Relaxed structures: amorphous Al0.5Sn0.5O1.5N0.17 on GaN

The learned potential PET-MAD made the insulator by melting and quenching. DFT then relaxed each cell, the stacks only partly.

A periodic stack with two interfaces, and hydrogen caps where the channel is cut (Al23Ga120H18N129O76Sn23), relaxed in r2SCAN:
389
Lattice="9.5674 5.5237 0 -9.5674 5.5237 0 0 0 46.135" pbc="T T T"
Ga -4.799 2.771 -0.004
Ga 6.298 5.534 0.049
Ga -4.792 8.277 0.037
Ga 1.579 2.769 0.066
Ga 3.134 5.536 0.098
Ga -0.017 5.563 0.076
Ga 1.56 8.315 0.071
N -0.019 1.829 0.623
N -8.024 4.637 0.621
N -4.787 4.601 0.647
N -1.625 4.585 0.553
N 7.899 4.597 0.645
N -6.394 7.35 0.612
N -3.203 7.355 0.639
N -3.207 1.855 0.657
N 1.556 4.61 0.709
N 4.727 4.593 0.666
N -0.043 7.383 0.696
N 3.168 7.389 0.657
Ga -3.189 1.85 2.593
Ga -0.007 1.838 2.583
Ga -7.977 4.615 2.578
Ga -4.783 4.604 2.58
Ga -1.606 4.595 2.555
Ga 1.59 4.604 2.632
Ga 4.779 4.6 2.612
Ga 7.964 4.6 2.592
Ga -6.379 7.356 2.578
Ga -3.187 7.361 2.591
Ga -0.008 7.369 2.62
Ga 3.191 7.374 2.606
N 0 0 3.237
N -4.784 2.762 3.237
N -1.595 2.762 3.237
N 1.595 2.762 3.237
N 4.784 2.762 3.237
N -6.378 5.524 3.237
N -3.189 5.524 3.237
N 0 5.524 3.237
N 3.189 5.524 3.237
N 6.378 5.524 3.237
N -1.595 8.286 3.237
N 1.595 8.286 3.237
Ga 0 0 5.194
Ga -4.784 2.762 5.194
Ga -1.595 2.762 5.194
Ga 1.595 2.762 5.194
Ga 4.784 2.762 5.194
Ga -6.378 5.524 5.194
Ga -3.189 5.524 5.194
Ga 0 5.524 5.194
Ga 3.189 5.524 5.194
Ga 6.378 5.524 5.194
Ga -1.595 8.286 5.194
Ga 1.595 8.286 5.194
N -3.189 1.841 5.835
N 0 1.841 5.835
N 3.189 1.841 5.835
N -7.973 4.603 5.835
N -4.784 4.603 5.835
N -1.595 4.603 5.835
N 1.595 4.603 5.835
N 4.784 4.603 5.835
N 7.973 4.603 5.835
N -3.189 7.365 5.835
N 0 7.365 5.835
N 3.189 7.365 5.835
Ga -3.189 1.841 7.792
Ga 0 1.841 7.792
Ga 3.189 1.841 7.792
Ga -7.973 4.603 7.792
Ga -4.784 4.603 7.792
Ga -1.595 4.603 7.792
Ga 1.595 4.603 7.792
Ga 4.784 4.603 7.792
Ga 7.973 4.603 7.792
Ga -3.189 7.365 7.792
Ga 0 7.365 7.792
Ga 3.189 7.365 7.792
N 0 0 8.432
N -4.784 2.762 8.432
N -1.595 2.762 8.432
N 1.595 2.762 8.432
N 4.784 2.762 8.432
N -6.378 5.524 8.432
N -3.189 5.524 8.432
N 0 5.524 8.432
N 3.189 5.524 8.432
N 6.378 5.524 8.432
N -1.595 8.286 8.432
N 1.595 8.286 8.432
Ga 0 0 10.389
Ga -4.784 2.762 10.389
Ga -1.595 2.762 10.389
Ga 1.595 2.762 10.389
Ga 4.784 2.762 10.389
Ga -6.378 5.524 10.389
Ga -3.189 5.524 10.389
Ga 0 5.524 10.389
Ga 3.189 5.524 10.389
Ga 6.378 5.524 10.389
Ga -1.595 8.286 10.389
Ga 1.595 8.286 10.389
N -3.189 1.841 11.029
N 0 1.841 11.029
N 3.189 1.841 11.029
N -7.973 4.603 11.029
N -4.784 4.603 11.029
N -1.595 4.603 11.029
N 1.595 4.603 11.029
N 4.784 4.603 11.029
N 7.973 4.603 11.029
N -3.189 7.365 11.029
N 0 7.365 11.029
N 3.189 7.365 11.029
H -3.189 1.841 12.049
H 0 1.841 12.049
H 3.189 1.841 12.049
H -7.973 4.603 12.049
H -1.595 4.603 12.049
H 4.784 4.603 12.049
H -3.189 7.365 12.049
H 0 7.365 12.049
H 3.189 7.365 12.049
H -3.189 1.841 16.009
H 0 1.841 16.009
H 3.189 1.841 16.009
H -7.973 4.603 16.009
H -1.595 4.603 16.009
H 4.784 4.603 16.009
H -3.189 7.365 16.009
H 0 7.365 16.009
H 3.189 7.365 16.009
N -3.189 1.841 17.029
N 0 1.841 17.029
N 3.189 1.841 17.029
N -7.973 4.603 17.029
N -4.784 4.603 17.029
N -1.595 4.603 17.029
N 1.595 4.603 17.029
N 4.784 4.603 17.029
N 7.973 4.603 17.029
N -3.189 7.365 17.029
N 0 7.365 17.029
N 3.189 7.365 17.029
Ga 0 0 17.669
Ga -4.784 2.762 17.669
Ga -1.595 2.762 17.669
Ga 1.595 2.762 17.669
Ga 4.784 2.762 17.669
Ga -6.378 5.524 17.669
Ga -3.189 5.524 17.669
Ga 0 5.524 17.669
Ga 3.189 5.524 17.669
Ga 6.378 5.524 17.669
Ga -1.595 8.286 17.669
Ga 1.595 8.286 17.669
N 0 0 19.626
N -4.784 2.762 19.626
N -1.595 2.762 19.626
N 1.595 2.762 19.626
N 4.784 2.762 19.626
N -6.378 5.524 19.626
N -3.189 5.524 19.626
N 0 5.524 19.626
N 3.189 5.524 19.626
N 6.378 5.524 19.626
N -1.595 8.286 19.626
N 1.595 8.286 19.626
Ga -3.189 1.841 20.266
Ga 0 1.841 20.266
Ga 3.189 1.841 20.266
Ga -7.973 4.603 20.266
Ga -4.784 4.603 20.266
Ga -1.595 4.603 20.266
Ga 1.595 4.603 20.266
Ga 4.784 4.603 20.266
Ga 7.973 4.603 20.266
Ga -3.189 7.365 20.266
Ga 0 7.365 20.266
Ga 3.189 7.365 20.266
N -3.189 1.841 22.223
N 0 1.841 22.223
N 3.189 1.841 22.223
N -7.973 4.603 22.223
N -4.784 4.603 22.223
N -1.595 4.603 22.223
N 1.595 4.603 22.223
N 4.784 4.603 22.223
N 7.973 4.603 22.223
N -3.189 7.365 22.223
N 0 7.365 22.223
N 3.189 7.365 22.223
Ga 0 0 22.863
Ga -4.784 2.762 22.863
Ga -1.595 2.762 22.863
Ga 1.595 2.762 22.863
Ga 4.784 2.762 22.863
Ga -6.378 5.524 22.863
Ga -3.189 5.524 22.863
Ga 0 5.524 22.863
Ga 3.189 5.524 22.863
Ga 6.378 5.524 22.863
Ga -1.595 8.286 22.863
Ga 1.595 8.286 22.863
N 0 0 24.82
N -4.784 2.762 24.82
N -1.595 2.762 24.82
N 1.595 2.762 24.82
N 4.784 2.762 24.82
N -6.378 5.524 24.82
N -3.189 5.524 24.82
N 0 5.524 24.82
N 3.189 5.524 24.82
N 6.378 5.524 24.82
N -1.595 8.286 24.82
N 1.595 8.286 24.82
Ga -1.585 4.597 25.45
Ga 7.977 4.614 25.438
Ga -3.189 7.359 25.428
Ga 0.002 1.848 25.496
Ga 3.179 1.839 25.455
Ga -3.185 1.857 25.475
Ga -4.784 4.588 25.474
Ga 1.608 4.601 25.484
Ga 4.779 4.613 25.484
Ga 0.018 7.364 25.475
Ga 3.198 7.363 25.495
Ga 1.594 10.124 25.459
N -3.145 1.876 27.414
N -7.954 4.605 27.402
N -4.76 4.559 27.442
N -1.555 4.602 27.383
N 1.637 4.6 27.407
N 8.006 4.622 27.371
N -6.371 7.338 27.388
N -3.16 7.334 27.367
N 3.229 7.371 27.431
N 0.02 1.85 27.464
N 4.814 4.61 27.453
N 0.056 7.382 27.454
Ga -1.573 8.299 27.92
Ga -9.538 5.529 28.038
Ga -6.353 5.501 28.001
Ga -3.152 5.485 27.961
Ga 0.048 5.513 28.032
Ga 6.418 5.554 28
Ga -4.771 8.267 27.955
Ga -1.549 2.794 28.107
Ga 1.633 2.778 28.137
Ga 1.663 8.305 28.095
Ga 3.2 5.532 28.188
Ga 4.822 8.226 28.163
O -1.862 8.449 29.745
O -0.032 5.336 29.846
O 6.781 5.859 29.798
O -4.767 7.886 29.763
O -6.368 5.369 29.909
O -3.093 5.394 29.871
O 0.096 10.77 29.896
N 1.742 2.789 29.995
O -1.67 3.013 29.989
N 3.078 5.788 30.023
O 1.944 8.568 29.951
N 4.915 8.083 30.12
Al -2.869 1.925 30.798
Sn -3.175 7.305 30.831
Al 3.098 7.451 30.831
Al -1.28 4.611 30.938
Sn 7.965 4.612 30.923
Sn -6.412 7.252 30.934
Al 1.436 10.049 30.903
Sn -4.669 4.421 31.014
Sn 1.794 4.587 31.006
O -1.708 6.335 31.756
O -0.005 9.102 31.817
O -4.703 6.297 31.866
O -7.651 5.942 32.026
O -3.062 9.017 31.954
O -3.002 3.52 32.101
O 7.513 6.275 32.093
O 3.465 3.379 32.155
O 2 6.877 32.184
O 3.489 9.028 32.216
N 0.154 4.604 32.301
Sn 0.071 7.067 32.324
Sn 5.042 3.637 33.394
Al 7.199 6.002 33.824
Al -7.598 6.08 33.783
Al -2.847 3.524 33.877
O 5.613 5.369 34.033
Al -0.034 4.452 34.108
O 1.383 9.901 34.087
Sn 3.262 9.056 34.227
O -1.795 4.871 34.272
O -0.44 7.128 34.279
O 1.158 2.001 34.427
O -3.428 7.716 34.422
O -2.013 2.09 34.473
O -6.036 5.758 34.565
O 3.728 2.909 34.797
O -4.347 3.572 34.803
O 8.491 5.288 34.847
O 1.367 5.201 34.938
Al -2.138 6.499 35.02
Al -4.881 6.976 35.35
N 2.572 7.648 35.425
Al 0.277 9.82 35.461
Al 0.831 6.911 35.64
Sn -0.347 1.533 35.709
O -0.175 3.571 35.826
Sn 2.211 3.613 35.939
O -3.608 5.889 35.93
O -8.522 5.583 36.382
Al -4.231 4.346 36.459
O -0.076 8.475 36.459
O -1.001 6.139 36.56
N 3.586 4.72 36.977
Al -1.061 4.465 37.074
Sn 3.356 6.712 37.059
O -5.389 7.378 37.139
O -2.685 3.855 37.184
O 5.176 7.42 37.19
O -5.762 4.532 37.304
O 1.344 6.598 37.431
O -1.162 1.495 37.525
O 1.559 2.326 37.454
Sn -6.981 6.043 37.717
Sn 4.653 3.545 38.194
Sn -0.348 7.451 38.196
Sn -2.898 2.241 38.356
O -0.347 3.929 38.579
Al 0.066 1.994 38.842
O -2.181 7.383 38.913
O -8.614 5.89 39.057
N 6.186 4.537 39.287
O 3.559 6.52 39.608
O -3.936 3.514 39.661
O -6.051 6.09 39.733
O -0.181 8.911 39.698
O 0.6 6.275 39.816
O -1.718 2.088 39.931
O 3.644 3.456 39.858
O 2.583 9.173 40.049
Al 1.016 10.133 40.238
O 1.084 2.586 40.268
Al -5.345 4.488 40.265
Sn 0.283 4.424 40.417
Sn -2.221 8.71 40.437
Al 2.84 2.067 40.538
Sn 5.051 5.614 40.62
Sn 2.063 7.352 40.732
Al -2.943 3.163 41.154
O -1.324 4.072 41.642
O -3.055 7.565 41.797
O -4.488 4.328 41.857
N 5.997 7.038 41.925
O 0.993 10.305 41.933
O -1.7 10.008 42.034
O 3.155 2.015 42.203
O 1.35 4.679 42.202
O 0.515 7.418 42.15
O 4.477 4.927 42.373
O 3.031 7.118 42.437
Sn -0.058 9.148 43.142
Sn 7.559 6.238 43.156
Sn 3.285 3.603 43.263
Sn -0.123 3.826 43.411
Al 4.589 6.656 43.351
Al 1.547 6.572 43.471
Al -3.221 7.43 43.513
Al -4.833 4.532 43.581
N -1.493 2.546 44.114
O -3.476 5.712 44.194
O -4.786 2.802 44.26
O -6.238 5.223 44.289
O 9.07 5.281 44.3
O 0.165 5.59 44.345
O -1.717 8.142 44.258
O -4.65 8.332 44.301
O 1.622 3.063 44.353
O 3.059 5.63 44.361
O 5.998 5.826 44.376
O 1.287 8.142 44.408
Ga -1.627 2.706 46.036
Ga -6.397 5.499 46.04
Ga -3.232 5.532 46.086
Ga 9.494 5.516 46.121
Ga -1.618 8.282 46.125

A periodic stack with two interfaces, and hydrogen caps where the channel is cut (Al23Ga120H18N129O76Sn23), relaxed in r2SCAN:
389
Lattice="9.5674 5.5237 0 -9.5674 5.5237 0 0 0 46.2734" pbc="T T T"
Ga 1.583 2.803 0.024
Ga -6.396 5.555 0.04
Ga -1.57 8.328 0.045
Ga 0.024 0.017 0.055
Ga 3.189 5.54 0.08
Ga 1.627 8.342 0.079
N -3.162 1.837 0.598
N 3.19 1.891 0.603
N -4.784 4.617 0.638
N -1.589 4.606 0.564
N 4.784 4.629 0.641
N 1.562 4.65 0.639
N 7.966 4.658 0.644
N -3.189 7.4 0.603
N 0.013 1.873 0.672
N -7.964 4.633 0.72
N 0.028 7.413 0.684
N 3.24 7.392 0.656
Ga 0 1.847 2.603
Ga 3.194 1.853 2.569
Ga -7.971 4.608 2.628
Ga -4.784 4.602 2.584
Ga -1.595 4.601 2.557
Ga 1.586 4.61 2.594
Ga 4.789 4.602 2.583
Ga 7.969 4.614 2.591
Ga -3.196 7.371 2.562
Ga 0.004 7.371 2.614
Ga 3.2 7.371 2.599
Ga 6.382 7.361 2.569
N 0 0 3.237
N -4.784 2.762 3.237
N -1.595 2.762 3.237
N 1.595 2.762 3.237
N 4.784 2.762 3.237
N -6.378 5.524 3.237
N -3.189 5.524 3.237
N 0 5.524 3.237
N 3.189 5.524 3.237
N 6.378 5.524 3.237
N -1.595 8.286 3.237
N 1.595 8.286 3.237
Ga 0 0 5.194
Ga -4.784 2.762 5.194
Ga -1.595 2.762 5.194
Ga 1.595 2.762 5.194
Ga 4.784 2.762 5.194
Ga -6.378 5.524 5.194
Ga -3.189 5.524 5.194
Ga 0 5.524 5.194
Ga 3.189 5.524 5.194
Ga 6.378 5.524 5.194
Ga -1.595 8.286 5.194
Ga 1.595 8.286 5.194
N -3.189 1.841 5.835
N 0 1.841 5.835
N 3.189 1.841 5.835
N -7.973 4.603 5.835
N -4.784 4.603 5.835
N -1.595 4.603 5.835
N 1.595 4.603 5.835
N 4.784 4.603 5.835
N 7.973 4.603 5.835
N -3.189 7.365 5.835
N 0 7.365 5.835
N 3.189 7.365 5.835
Ga -3.189 1.841 7.791
Ga 0 1.841 7.791
Ga 3.189 1.841 7.791
Ga -7.973 4.603 7.791
Ga -4.784 4.603 7.791
Ga -1.595 4.603 7.791
Ga 1.595 4.603 7.791
Ga 4.784 4.603 7.791
Ga 7.973 4.603 7.791
Ga -3.189 7.365 7.791
Ga 0 7.365 7.791
Ga 3.189 7.365 7.791
N 0 0 8.432
N -4.784 2.762 8.432
N -1.595 2.762 8.432
N 1.595 2.762 8.432
N 4.784 2.762 8.432
N -6.378 5.524 8.432
N -3.189 5.524 8.432
N 0 5.524 8.432
N 3.189 5.524 8.432
N 6.378 5.524 8.432
N -1.595 8.286 8.432
N 1.595 8.286 8.432
Ga 0 0 10.389
Ga -4.784 2.762 10.389
Ga -1.595 2.762 10.389
Ga 1.595 2.762 10.389
Ga 4.784 2.762 10.389
Ga -6.378 5.524 10.389
Ga -3.189 5.524 10.389
Ga 0 5.524 10.389
Ga 3.189 5.524 10.389
Ga 6.378 5.524 10.389
Ga -1.595 8.286 10.389
Ga 1.595 8.286 10.389
N -3.189 1.841 11.029
N 0 1.841 11.029
N 3.189 1.841 11.029
N -7.973 4.603 11.029
N -4.784 4.603 11.029
N -1.595 4.603 11.029
N 1.595 4.603 11.029
N 4.784 4.603 11.029
N 7.973 4.603 11.029
N -3.189 7.365 11.029
N 0 7.365 11.029
N 3.189 7.365 11.029
H -3.189 1.841 12.049
H 0 1.841 12.049
H 3.189 1.841 12.049
H -7.973 4.603 12.049
H -1.595 4.603 12.049
H 4.784 4.603 12.049
H -3.189 7.365 12.049
H 0 7.365 12.049
H 3.189 7.365 12.049
H -3.189 1.841 16.009
H 0 1.841 16.009
H 3.189 1.841 16.009
H -7.973 4.603 16.009
H -1.595 4.603 16.009
H 4.784 4.603 16.009
H -3.189 7.365 16.009
H 0 7.365 16.009
H 3.189 7.365 16.009
N -3.189 1.841 17.029
N 0 1.841 17.029
N 3.189 1.841 17.029
N -7.973 4.603 17.029
N -4.784 4.603 17.029
N -1.595 4.603 17.029
N 1.595 4.603 17.029
N 4.784 4.603 17.029
N 7.973 4.603 17.029
N -3.189 7.365 17.029
N 0 7.365 17.029
N 3.189 7.365 17.029
Ga 0 0 17.669
Ga -4.784 2.762 17.669
Ga -1.595 2.762 17.669
Ga 1.595 2.762 17.669
Ga 4.784 2.762 17.669
Ga -6.378 5.524 17.669
Ga -3.189 5.524 17.669
Ga 0 5.524 17.669
Ga 3.189 5.524 17.669
Ga 6.378 5.524 17.669
Ga -1.595 8.286 17.669
Ga 1.595 8.286 17.669
N 0 0 19.626
N -4.784 2.762 19.626
N -1.595 2.762 19.626
N 1.595 2.762 19.626
N 4.784 2.762 19.626
N -6.378 5.524 19.626
N -3.189 5.524 19.626
N 0 5.524 19.626
N 3.189 5.524 19.626
N 6.378 5.524 19.626
N -1.595 8.286 19.626
N 1.595 8.286 19.626
Ga -3.189 1.841 20.266
Ga 0 1.841 20.266
Ga 3.189 1.841 20.266
Ga -7.973 4.603 20.266
Ga -4.784 4.603 20.266
Ga -1.595 4.603 20.266
Ga 1.595 4.603 20.266
Ga 4.784 4.603 20.266
Ga 7.973 4.603 20.266
Ga -3.189 7.365 20.266
Ga 0 7.365 20.266
Ga 3.189 7.365 20.266
N -3.189 1.841 22.223
N 0 1.841 22.223
N 3.189 1.841 22.223
N -7.973 4.603 22.223
N -4.784 4.603 22.223
N -1.595 4.603 22.223
N 1.595 4.603 22.223
N 4.784 4.603 22.223
N 7.973 4.603 22.223
N -3.189 7.365 22.223
N 0 7.365 22.223
N 3.189 7.365 22.223
Ga 0 0 22.863
Ga -4.784 2.762 22.863
Ga -1.595 2.762 22.863
Ga 1.595 2.762 22.863
Ga 4.784 2.762 22.863
Ga -6.378 5.524 22.863
Ga -3.189 5.524 22.863
Ga 0 5.524 22.863
Ga 3.189 5.524 22.863
Ga 6.378 5.524 22.863
Ga -1.595 8.286 22.863
Ga 1.595 8.286 22.863
N 0 0 24.82
N -4.784 2.762 24.82
N -1.595 2.762 24.82
N 1.595 2.762 24.82
N 4.784 2.762 24.82
N -6.378 5.524 24.82
N -3.189 5.524 24.82
N 0 5.524 24.82
N 3.189 5.524 24.82
N 6.378 5.524 24.82
N -1.595 8.286 24.82
N 1.595 8.286 24.82
Ga 1.598 4.605 25.433
Ga 0.002 1.841 25.468
Ga -7.971 4.604 25.454
Ga -4.786 4.589 25.467
Ga -1.6 4.595 25.45
Ga 4.78 4.599 25.486
Ga -6.371 7.362 25.459
Ga -3.186 7.363 25.489
Ga -0.005 7.371 25.489
Ga 3.189 7.372 25.457
Ga 6.37 7.363 25.454
Ga -1.599 10.117 25.488
N 0.013 1.825 27.434
N -4.798 4.533 27.426
N -1.614 4.554 27.387
N 1.597 4.598 27.358
N -6.363 7.329 27.398
N -3.188 7.321 27.449
N 6.348 7.331 27.384
N 3.169 7.376 27.389
N 1.594 10.125 27.395
N 4.76 4.584 27.459
N -0.017 7.352 27.471
N -1.609 10.083 27.456
Ga -1.622 2.698 28.034
Ga 1.625 2.763 27.996
Ga -6.367 5.492 28.011
Ga -3.208 5.464 28.027
Ga -0.015 5.477 27.968
Ga 3.161 5.542 28.013
Ga 0.002 11.024 28.028
Ga 6.359 5.512 28.062
Ga 4.772 8.207 28.087
Ga -4.785 8.253 28.114
Ga 1.581 8.297 28.063
Ga -1.624 8.232 28.177
O -1.811 2.505 29.849
O 2.006 3.012 29.786
O -0.065 5.109 29.781
O 2.848 5.911 29.816
O -3.212 5.086 29.85
O -6.261 5.473 29.906
O 6.483 5.651 29.893
O -4.688 8.095 29.921
O 1.759 8.507 29.892
O 0.061 10.819 29.878
O 4.678 7.94 30.005
O -1.711 8.288 30.052
Al 2.951 7.496 30.802
Sn -1.586 4.156 30.906
Sn 7.972 4.628 30.909
Sn 1.603 4.709 30.879
Sn 3.385 2.03 31.056
Sn -4.705 4.453 31.142
Sn -7.912 4.74 31.15
Al 6.191 7.055 31.12
O -3.244 3.255 31.87
O 0.162 3.674 31.945
O 3.224 9.041 31.859
O -4.581 6.348 31.974
Sn -2.769 7.294 31.955
O 3.075 3.905 32.056
O -1.59 5.735 32.06
O 7.559 6.223 32.141
O 1.916 6.528 32.064
N -7.601 6.569 32.09
O -2.99 9.261 32.131
O 0.019 9.601 32.219
O 4.937 6.146 32.393
Al 3.747 5.082 33.203
Sn 6.471 5.263 33.627
Al 0.194 3.748 33.667
Al 1.369 6.692 33.762
O -2.359 7.154 33.924
Sn -7.55 6.665 34.142
O 0.163 5.449 34.194
Sn 0.182 9.865 34.243
O 4.823 4.171 34.339
O -7.428 4.7 34.29
O 1.65 3.202 34.481
O 2.689 5.749 34.473
O -1.195 3.457 34.618
Al -1.677 5.566 34.644
O -1.792 9.545 34.601
O 0.793 8.012 34.742
O -3.261 4.963 34.943
O -5.717 7.001 34.874
N 0.082 0.788 35.019
O 6.616 6.618 34.983
Al -1.469 1.88 35.267
Al -2.229 8.019 35.482
Al 4.452 3 35.632
Al -4.448 5.922 35.637
Sn 1.753 4.623 36.013
O -1.114 6.746 36.073
N -3.757 7.643 36.473
O 3.256 3.564 36.816
Al 0.052 0.338 36.88
Sn 0.468 7.87 36.892
N -0.665 9.664 37.019
O -1.327 1.622 37.132
O -5.008 5.288 37.142
O 1.79 6.294 37.081
O 0.63 3.5 37.316
O 5.018 7.201 37.328
O 2.213 8.898 37.409
O -7.912 6.15 37.62
Al -6.496 4.972 38.042
Al 6.601 6.997 37.971
Al -4.148 6.835 38.17
Sn 3.337 7.377 38.33
Sn 2.279 2.5 38.477
Al -0.735 3.246 38.524
O -0.564 7.482 38.649
Sn -1.563 9.321 38.836
O -2.523 3.004 38.874
O -5.792 6.778 38.9
O 6.968 5.678 39.178
O -3.265 5.702 39.294
O -3.219 8.233 39.341
O 0.198 2.058 39.534
N -5.917 3.714 39.497
O -0.31 4.586 39.671
O 4.445 6.183 39.706
Al 0.031 6.34 39.855
N 1.835 6.859 39.854
O -0.11 10.064 40.007
N 2.356 3.615 40.119
Sn -3.949 3.936 40.085
Al 5.941 6.006 40.7
Al 0.672 3.627 40.908
Sn 3.06 5.349 40.931
Sn -0.31 0.715 40.989
Sn -2.92 6.927 40.954
Sn 2.235 8.54 41.035
O -3.66 2.299 41.379
N -0.975 6.621 41.366
O -3.9 5.224 41.717
O 4.966 4.964 41.889
O 7.444 5.925 41.86
O -0.283 2.598 42.027
O 1.403 4.801 42.129
O 3.085 7.061 42.183
O -6.473 4.265 42.368
O -8.444 6.123 42.359
O -2.904 8.297 42.403
O 0.705 8.92 42.408
Sn -0.7 7.581 43.078
Al 5.657 3.977 43.261
Sn 6.529 7.199 43.293
Al -7.911 4.715 43.5
Sn -4.822 4.724 43.474
Al 0.295 1.8 43.596
Al 1.408 4.829 43.849
Al 3.194 7.407 43.868
N 4.899 8.208 44.248
O 6.223 5.441 44.311
O -1.431 2.234 44.38
O 1.238 3.127 44.445
O 4.677 3.108 44.38
O -3.29 5.493 44.419
O 0.074 5.891 44.376
O -6.403 5.509 44.47
O 2.84 5.745 44.505
O -9.095 5.749 44.573
O 2.01 8.549 44.555
O -1.284 8.63 44.565
Ga 4.78 2.803 46.14
Ga -1.561 2.738 46.235
Ga -4.728 2.788 46.245
Ga 6.367 5.506 46.217
Ga -3.203 5.557 46.229
Ga -0.034 5.623 46.258
